Crystal record: Ti2HgN2 (P4mm)

The formula and the starting structure were drawn at random, so another structure may well be more stable.

Method
VASP relaxed the cell in PBE, with PBE PAW potentials (N, Ti_sv, Hg), a 520 eV cutoff, Gaussian smearing of 0.1 eV. A copy was also relaxed with the machine-learned potential MACE-MPA-0, r2SCAN (our DFT code) and LDA (our DFT code).

Computing times, on virtual CPUs of a shared Intel Xeon (Granite Rapids) server
Method | k-points | One run
PBE (VASP) | 10×10×7 | not given
LDA (our DFT code) | 10×10×7 | 25 s on 1 CPU
r2SCAN (our DFT code) | 10×10×7 | 82 s on 1 CPU
MACE-MPA-0 | n/a | under 1 s on 1 CPU
One run is the wall time to compute the 5-atom cell from scratch, at fixed geometry with those k-points, plus any analysis of its bands, orbitals and charges, which differs between methods.

A machine-learned potential finds that this structure, once disturbed, distorts and gains at least 118 meV per atom. The density of states is a broadened average over interpolated bands, and can be 20% or more from the value at the Fermi level itself.

Structure
The crystal is tetragonal (P4mm). Its primitive cell in extended XYZ format, in Å:
5
Lattice="3.9052 0 0 0 3.9052 0 0 0 5.6526" pbc="T T T"
N 0 0 5.32
N 1.953 1.953 4.305
Ti 1.953 0 4.925
Ti 0 1.953 4.925
Hg 1.953 1.953 1.79

Properties
Property | PBE | MACE-MPA-0 | r2SCAN | LDA
Formation energy (eV/atom) | −0.840 | −0.868 | −0.959 | −1.076
Volume per atom (Å³) | 17.24 | 17.14 | 16.50 | 15.37
Density of states at E_F (states/eV per atom) | 0.52 | n/a | 0.46 | 0.44
Highest phonon at Γ (cm⁻¹) | n/a | 520 | n/a | n/a

It has no band gap in PBE, and the states at the Fermi level are mainly Ti d.

Stability
At 0 K, MACE-MPA-0 finds it unstable, with imaginary vibration at the zone centre (down to 29i cm⁻¹).